Relaxed crystal structures

YMnSi (P4/nmm), relaxed in SCAN:
{"group": "P4/nmm", "origin": 2, "cell": {"a": 4.015, "c": 7.109}, "sites": [["Y", "2c", 0.25, 0.25, 0.6556], ["Mn", "2a", 0.75, 0.25, 0], ["Si", "2c", 0.25, 0.25, 0.2183]]}

YMn2Si2 (I4/mmm), relaxed in SCAN:
{"group": "I4/mmm", "cell": {"a": 3.874, "c": 10.397}, "sites": [["Y", "2a", 0, 0, 0], ["Mn", "4d", 0, 0.5, 0.25], ["Si", "4e", 0, 0, 0.3814]]}

TaMn7Si8 (R3), relaxed in r2SCAN:
{"group": "R3", "cell": {"a": 6.525, "c": 15.822}, "sites": [["Ta", "3a", 0, 0, 0.071], ["Mn", "3a", 0, 0, 0.5673], ["Mn", "9b", 0.6715, 0.5964, 0.138], ["Mn", "9b", 0.6352, 0.5639, 0.6359], ["Si", "3a", 0, 0, 0.4211], ["Si", "3a", 0, 0, 0.9088], ["Si", "9b", 0.6912, 0.1159, 0.0201], ["Si", "9b", 0.7119, 0.0759, 0.5249]]}

HfMnSi (Pnma), relaxed in SCAN:
{"group": "Pnma", "cell": {"a": 6.412, "b": 3.808, "c": 7.548}, "sites": [["Hf", "4c", 0.0241, 0.25, 0.6774], ["Mn", "4c", 0.1461, 0.25, 0.0601], ["Si", "4c", 0.7704, 0.25, 0.1273]]}

Hf2Mn4Si5 (Ibam), relaxed in r2SCAN:
{"group": "Ibam", "cell": {"a": 15.848, "b": 7.612, "c": 5.068}, "sites": [["Hf", "8j", 0.1409, 0.1197, 0], ["Mn", "8j", 0.4411, 0.2453, 0], ["Mn", "8f", 0.3064, 0, 0.25], ["Si", "8j", 0.2897, 0.2948, 0], ["Si", "8j", 0.0671, 0.428, 0], ["Si", "4a", 0, 0, 0.25]]}

Nb2Mn4Si5 (Ibam), relaxed in SCAN:
{"group": "Ibam", "cell": {"a": 15.614, "b": 7.451, "c": 4.962}, "sites": [["Nb", "8j", 0.1402, 0.1184, 0], ["Mn", "8j", 0.44, 0.2449, 0], ["Mn", "8f", 0.3075, 0, 0.25], ["Si", "8j", 0.2882, 0.2936, 0], ["Si", "8j", 0.067, 0.4228, 0], ["Si", "4a", 0, 0, 0.25]]}

W2Mn4Si5 (Ibam), relaxed in r2SCAN:
{"group": "Ibam", "cell": {"a": 15.453, "b": 7.355, "c": 4.859}, "sites": [["W", "8j", 0.1402, 0.118, 0], ["Mn", "8j", 0.438, 0.2447, 0], ["Mn", "8f", 0.3076, 0, 0.25], ["Si", "8j", 0.287, 0.2946, 0], ["Si", "8j", 0.0666, 0.4178, 0], ["Si", "4a", 0, 0, 0.25]]}
